Relaxed structures: MgCuPBr

In MgCuPBr, every Br atom was replaced by Cl or I. Each began in the structure of MgCuPBr, and the atoms and the lattice relaxed within its symmetry.

MgCuPI (P4/mmm), held on the lattice of MgCuPBr, relaxed in PBE (VASP):
{"group": "P4/mmm", "cell": {"a": 3.814, "c": 5.19}, "sites": [["Cu", "1d", 0.5, 0.5, 0.5], ["I", "1b", 0, 0, 0.5], ["Mg", "1a", 0, 0, 0], ["P", "1c", 0.5, 0.5, 0]]}
